Relaxed surfaces of PbTcO3 (P31c)

Miller indices refer to the conventional cell with roughly a = 5.7 Å, c = 9.6 Å. A slab's termination, or an adsorbate's site, needn't be the most stable one. Unless it was free, the lattice is the bulk crystal's, which may come from another functional.

A (10-10) slab (24 O, 8 Pb and 8 Tc atoms), relaxed in r2SCAN:
40
Lattice="5.7364 0 0 0 9.5758 0 0 0 24.4082" pbc="T T F"
Pb 2.892 7.925 7.22
O 5.333 9.007 7.427
O 1.114 6.435 7.899
O 4.211 6.668 8.54
Pb 5.541 1.456 8.601
Tc 0.072 7.838 8.855
O 3.256 1.807 9.008
Tc 5.723 5.285 9.124
O 1.921 8.724 9.189
O 1.445 4.174 9.633
O 4.318 4.248 10.027
O 4.776 9.202 9.969
Tc 2.93 0.42 10.421
Tc 2.815 3.082 10.511
O 0.284 6.552 10.526
Pb 2.861 6.579 10.682
O 1.352 1.562 10.822
O 3.958 1.722 11.538
O 2.556 8.792 12.046
Pb 0.071 9.514 12.093
Pb 0.071 4.726 12.316
O 2.556 4.004 12.363
O 3.958 6.51 12.87
O 1.352 6.35 13.587
Pb 2.861 1.791 13.726
O 0.284 1.764 13.882
Tc 2.815 7.87 13.897
Tc 2.93 5.208 13.988
O 4.776 4.414 14.44
O 4.318 9.036 14.381
O 1.445 8.961 14.775
O 1.921 3.936 15.219
Tc 5.723 0.497 15.285
O 3.256 6.595 15.4
Tc 0.072 3.05 15.553
Pb 5.541 6.244 15.807
O 4.211 1.88 15.869
O 1.114 1.647 16.509
O 5.333 4.219 16.981
Pb 2.892 3.137 17.189

A (10-10) slab with CO added as an adsorbate (1 C, 25 O, 8 Pb and 8 Tc atoms), relaxed in r2SCAN with the first 24 atoms held:
42
Lattice="5.7364 0 0 0 9.5758 0 0 0 24.4082" pbc="T T F"
Pb 2.892 7.925 5.97
O 5.333 9.007 6.177
O 1.114 6.435 6.649
O 4.211 6.668 7.29
Pb 5.541 1.456 7.351
Tc 0.072 7.838 7.605
O 3.256 1.807 7.758
Tc 5.723 5.285 7.874
O 1.921 8.724 7.939
O 1.445 4.174 8.383
O 4.776 9.202 8.719
O 4.318 4.248 8.777
Tc 2.93 0.42 9.171
Tc 2.815 3.082 9.261
O 0.284 6.552 9.276
Pb 2.861 6.579 9.432
O 1.352 1.562 9.572
O 3.958 1.722 10.288
O 2.556 8.792 10.796
Pb 0.071 9.514 10.843
O 2.556 4.004 11.113
Pb 0.071 4.726 11.066
O 3.958 6.51 11.62
O 1.352 6.35 12.337
Pb 3.058 1.735 12.534
Tc 2.786 7.899 12.617
O 0.145 1.882 12.721
Tc 2.947 5.186 12.725
O 4.26 9.156 12.95
O 4.768 4.372 13.16
O 1.431 8.906 13.502
O 1.924 3.995 14.04
O 3.296 6.636 14.087
Tc 5.691 0.336 14.217
Tc 0.186 3.023 14.315
Pb 5.608 6.28 14.425
O 4.313 1.834 14.738
O 1.258 1.722 15.129
O 5.241 4.133 15.644
C 5.384 8.982 15.833
Pb 3.045 3.16 16.014
O 5.177 8.542 16.889

A (10-10) slab with CO added as an adsorbate (1 C, 25 O, 8 Pb and 8 Tc atoms), relaxed in r2SCAN with the first 24 atoms held:
42
Lattice="5.7364 0 0 0 9.5758 0 0 0 24.4082" pbc="T T F"
Pb 2.892 7.925 5.97
O 5.333 9.007 6.177
O 1.114 6.435 6.649
O 4.211 6.668 7.29
Pb 5.541 1.456 7.351
Tc 0.072 7.838 7.605
O 3.256 1.807 7.758
Tc 5.723 5.285 7.874
O 1.921 8.724 7.939
O 1.445 4.174 8.383
O 4.776 9.202 8.719
O 4.318 4.248 8.777
Tc 2.93 0.42 9.171
Tc 2.815 3.082 9.261
O 0.284 6.552 9.276
Pb 2.861 6.579 9.432
O 1.352 1.562 9.572
O 3.958 1.722 10.288
O 2.556 8.792 10.796
Pb 0.071 9.514 10.843
O 2.556 4.004 11.113
Pb 0.071 4.726 11.066
O 3.958 6.51 11.62
O 1.352 6.35 12.337
Pb 2.918 1.839 12.51
Tc 2.785 7.902 12.62
O 0.253 1.927 12.703
Tc 2.953 5.209 12.745
O 4.25 9.104 13.017
O 4.811 4.376 13.184
O 1.428 9.057 13.428
Tc 5.687 0.57 14.013
O 1.981 3.971 14.045
O 3.267 6.622 14.131
Tc 0.151 3.142 14.381
Pb 5.59 6.439 14.486
O 4.251 2.023 14.701
O 5.371 4.464 15.706
C 0.807 0.924 15.827
O 1.054 2.178 16.082
Pb 3.21 3.624 16.054
O 0.906 9.535 16.559

A (10-10) slab with CO added as an adsorbate (1 C, 25 O, 8 Pb and 8 Tc atoms), relaxed in r2SCAN with the first 24 atoms held:
42
Lattice="5.7364 0 0 0 9.5758 0 0 0 24.4082" pbc="T T F"
Pb 2.892 7.925 5.97
O 5.333 9.007 6.177
O 1.114 6.435 6.649
O 4.211 6.668 7.29
Pb 5.541 1.456 7.351
Tc 0.072 7.838 7.605
O 3.256 1.807 7.758
Tc 5.723 5.285 7.874
O 1.921 8.724 7.939
O 1.445 4.174 8.383
O 4.776 9.202 8.719
O 4.318 4.248 8.777
Tc 2.93 0.42 9.171
Tc 2.815 3.082 9.261
O 0.284 6.552 9.276
Pb 2.861 6.579 9.432
O 1.352 1.562 9.572
O 3.958 1.722 10.288
O 2.556 8.792 10.796
Pb 0.071 9.514 10.843
O 2.556 4.004 11.113
Pb 0.071 4.726 11.066
O 3.958 6.51 11.62
O 1.352 6.35 12.337
Pb 2.843 1.766 12.45
Tc 2.747 7.903 12.609
O 0.267 1.647 12.684
Tc 2.985 5.153 12.727
O 4.175 9.297 12.74
O 4.652 4.157 13.158
O 1.295 8.855 13.448
Tc 5.545 0.31 14.032
O 1.825 3.939 14.003
Tc 5.721 2.884 14.293
C 3.734 7.429 14.35
O 3.676 6.148 14.587
O 4.125 1.741 14.656
Pb 0.473 5.897 14.947
O 4.567 8.126 15.016
O 1.021 1.469 15.265
O 5.531 3.99 15.841
Pb 2.67 2.85 15.977

A (10-10) slab with CO added as an adsorbate (1 C, 25 O, 8 Pb and 8 Tc atoms), relaxed in r2SCAN with the first 24 atoms held:
42
Lattice="5.7364 0 0 0 9.5758 0 0 0 24.4082" pbc="T T F"
Pb 2.892 7.925 5.97
O 5.333 9.007 6.177
O 1.114 6.435 6.649
O 4.211 6.668 7.29
Pb 5.541 1.456 7.351
Tc 0.072 7.838 7.605
O 3.256 1.807 7.758
Tc 5.723 5.285 7.874
O 1.921 8.724 7.939
O 1.445 4.174 8.383
O 4.776 9.202 8.719
O 4.318 4.248 8.777
Tc 2.93 0.42 9.171
Tc 2.815 3.082 9.261
O 0.284 6.552 9.276
Pb 2.861 6.579 9.432
O 1.352 1.562 9.572
O 3.958 1.722 10.288
O 2.556 8.792 10.796
Pb 0.071 9.514 10.843
O 2.556 4.004 11.113
Pb 0.071 4.726 11.066
O 3.958 6.51 11.62
O 1.352 6.35 12.337
Pb 2.825 1.855 12.491
O 0.087 1.831 12.567
Tc 2.731 7.938 12.61
Tc 2.968 5.254 12.794
O 4.212 9.101 13.066
O 4.829 4.521 13.328
O 1.304 9.04 13.297
O 1.996 3.788 13.797
Tc 5.605 0.553 13.969
Tc 0.109 3.032 14.266
O 4.217 1.957 14.654
Pb 0.095 6.155 14.704
C 3.028 6.17 14.689
O 2.823 7.437 14.653
O 1.11 1.572 15.159
O 0.325 4.202 15.781
O 3.28 5.588 15.775
Pb 2.656 3.162 16.042

A (10-10) slab with H2O added as an adsorbate (2 H, 25 O, 8 Pb and 8 Tc atoms), relaxed in r2SCAN with the first 24 atoms held:
43
Lattice="5.7364 0 0 0 9.5758 0 0 0 24.4082" pbc="T T F"
Pb 2.892 7.925 5.97
O 5.333 9.007 6.177
O 1.114 6.435 6.649
O 4.211 6.668 7.29
Pb 5.541 1.456 7.351
Tc 0.072 7.838 7.605
O 3.256 1.807 7.758
Tc 5.723 5.285 7.874
O 1.921 8.724 7.939
O 1.445 4.174 8.383
O 4.776 9.202 8.719
O 4.318 4.248 8.777
Tc 2.93 0.42 9.171
Tc 2.815 3.082 9.261
O 0.284 6.552 9.276
Pb 2.861 6.579 9.432
O 1.352 1.562 9.572
O 3.958 1.722 10.288
O 2.556 8.792 10.796
Pb 0.071 9.514 10.843
O 2.556 4.004 11.113
Pb 0.071 4.726 11.066
O 3.958 6.51 11.62
O 1.352 6.35 12.337
Pb 2.852 1.78 12.463
O 0.324 1.756 12.631
Tc 2.815 7.878 12.644
Tc 2.933 5.204 12.733
O 4.316 9.053 13.093
O 4.758 4.366 13.174
O 1.458 8.97 13.541
O 1.894 3.95 13.987
Tc 5.713 0.489 14.068
O 3.277 6.598 14.148
Tc 0.064 3.023 14.306
Pb 5.573 6.237 14.518
O 4.19 1.868 14.637
O 1.051 1.634 15.349
O 5.241 4.196 15.729
Pb 2.96 3.272 15.926
O 5.204 9.053 16.025
H 4.254 9.226 16.092
H 5.649 0.211 16.49

A (10-10) slab with H2O added as an adsorbate (2 H, 25 O, 8 Pb and 8 Tc atoms), relaxed in r2SCAN with the first 24 atoms held:
43
Lattice="5.7364 0 0 0 9.5758 0 0 0 24.4082" pbc="T T F"
Pb 2.892 7.925 5.97
O 5.333 9.007 6.177
O 1.114 6.435 6.649
O 4.211 6.668 7.29
Pb 5.541 1.456 7.351
Tc 0.072 7.838 7.605
O 3.256 1.807 7.758
Tc 5.723 5.285 7.874
O 1.921 8.724 7.939
O 1.445 4.174 8.383
O 4.776 9.202 8.719
O 4.318 4.248 8.777
Tc 2.93 0.42 9.171
Tc 2.815 3.082 9.261
O 0.284 6.552 9.276
Pb 2.861 6.579 9.432
O 1.352 1.562 9.572
O 3.958 1.722 10.288
O 2.556 8.792 10.796
Pb 0.071 9.514 10.843
O 2.556 4.004 11.113
Pb 0.071 4.726 11.066
O 3.958 6.51 11.62
O 1.352 6.35 12.337
Pb 2.858 1.778 12.474
Tc 2.8 7.876 12.625
O 0.359 1.731 12.663
Tc 2.944 5.214 12.74
O 4.284 9.092 13.034
O 4.757 4.364 13.181
O 1.423 8.925 13.543
O 1.884 3.98 14.003
Tc 5.689 0.46 14.084
O 3.307 6.634 14.155
Tc 0.071 3.002 14.313
Pb 5.647 6.168 14.527
O 4.193 1.858 14.655
O 1.084 1.619 15.293
H 3.975 8.4 15.28
O 5.252 4.168 15.744
O 4.744 8.792 15.74
Pb 2.953 3.252 15.934
H 4.377 9.472 16.317

A (10-10) slab (24 O, 8 Pb and 8 Tc atoms), relaxed in HSE06+D4 with the first 24 atoms held:
40
Lattice="5.7364 0 0 0 9.5758 0 0 0 24.4082" pbc="T T F"
Pb 2.892 7.925 5.97
O 5.333 9.007 6.177
O 1.114 6.435 6.649
O 4.211 6.668 7.29
Pb 5.541 1.456 7.351
Tc 0.072 7.838 7.605
O 3.256 1.807 7.758
Tc 5.723 5.285 7.874
O 1.921 8.724 7.939
O 1.445 4.174 8.383
O 4.776 9.202 8.719
O 4.318 4.248 8.777
Tc 2.93 0.42 9.171
Tc 2.815 3.082 9.261
O 0.284 6.552 9.276
Pb 2.861 6.579 9.432
O 1.352 1.562 9.572
O 3.958 1.722 10.288
O 2.556 8.792 10.796
Pb 0.071 9.514 10.843
O 2.556 4.004 11.113
Pb 0.071 4.726 11.066
O 3.958 6.51 11.62
O 1.352 6.35 12.337
Pb 2.853 1.789 12.437
O 0.249 1.755 12.623
Tc 2.803 7.863 12.626
Tc 2.929 5.2 12.715
O 4.298 9.031 13.116
O 4.743 4.4 13.157
O 1.417 8.953 13.492
O 1.932 3.903 13.899
Tc 5.701 0.484 13.996
O 3.237 6.589 14.114
Tc 0.065 3.088 14.246
O 4.234 1.9 14.588
Pb 5.541 6.308 14.58
O 1.092 1.657 15.19
O 5.495 4.287 15.668
Pb 2.804 3.057 15.898

A (10-10) slab with CO added as an adsorbate (1 C, 25 O, 8 Pb and 8 Tc atoms), relaxed in HSE06+D4 with the first 24 atoms held:
42
Lattice="5.7364 0 0 0 9.5758 0 0 0 24.4082" pbc="T T F"
Pb 2.892 7.925 5.97
O 5.333 9.007 6.177
O 1.114 6.435 6.649
O 4.211 6.668 7.29
Pb 5.541 1.456 7.351
Tc 0.072 7.838 7.605
O 3.256 1.807 7.758
Tc 5.723 5.285 7.874
O 1.921 8.724 7.939
O 1.445 4.174 8.383
O 4.776 9.202 8.719
O 4.318 4.248 8.777
Tc 2.93 0.42 9.171
Tc 2.815 3.082 9.261
O 0.284 6.552 9.276
Pb 2.861 6.579 9.432
O 1.352 1.562 9.572
O 3.958 1.722 10.288
O 2.556 8.792 10.796
Pb 0.071 9.514 10.843
O 2.556 4.004 11.113
Pb 0.071 4.726 11.066
O 3.958 6.51 11.62
O 1.352 6.35 12.337
Pb 3.069 1.709 12.496
Tc 2.79 7.888 12.598
O 0.093 1.895 12.715
Tc 2.94 5.189 12.706
O 4.249 9.149 12.93
O 4.757 4.381 13.136
O 1.41 8.929 13.47
O 1.905 3.992 13.995
O 3.281 6.62 14.067
Tc 5.69 0.352 14.171
Tc 0.182 3.043 14.28
Pb 5.582 6.298 14.36
O 4.333 1.833 14.724
O 1.242 1.744 15.086
O 5.25 4.128 15.589
C 5.378 9.006 15.809
Pb 3.026 3.128 15.955
O 5.173 8.605 16.866

A (10-10) slab with H2O added as an adsorbate (2 H, 25 O, 8 Pb and 8 Tc atoms), relaxed in HSE06+D4 with the first 24 atoms held:
43
Lattice="5.7364 0 0 0 9.5758 0 0 0 24.4082" pbc="T T F"
Pb 2.892 7.925 5.97
O 5.333 9.007 6.177
O 1.114 6.435 6.649
O 4.211 6.668 7.29
Pb 5.541 1.456 7.351
Tc 0.072 7.838 7.605
O 3.256 1.807 7.758
Tc 5.723 5.285 7.874
O 1.921 8.724 7.939
O 1.445 4.174 8.383
O 4.776 9.202 8.719
O 4.318 4.248 8.777
Tc 2.93 0.42 9.171
Tc 2.815 3.082 9.261
O 0.284 6.552 9.276
Pb 2.861 6.579 9.432
O 1.352 1.562 9.572
O 3.958 1.722 10.288
O 2.556 8.792 10.796
Pb 0.071 9.514 10.843
O 2.556 4.004 11.113
Pb 0.071 4.726 11.066
O 3.958 6.51 11.62
O 1.352 6.35 12.337
Pb 2.853 1.754 12.451
Tc 2.793 7.875 12.606
O 0.337 1.732 12.655
Tc 2.938 5.208 12.717
O 4.272 9.084 13.017
O 4.743 4.375 13.146
O 1.414 8.927 13.509
Tc 5.683 0.456 14.048
O 1.887 3.991 13.969
O 3.284 6.63 14.115
Tc 0.076 3.038 14.267
Pb 5.621 6.203 14.481
O 4.222 1.879 14.598
O 1.061 1.633 15.217
H 3.959 8.459 15.265
O 5.255 4.198 15.689
O 4.742 8.827 15.713
Pb 2.983 3.263 15.886
H 4.41 9.501 16.313
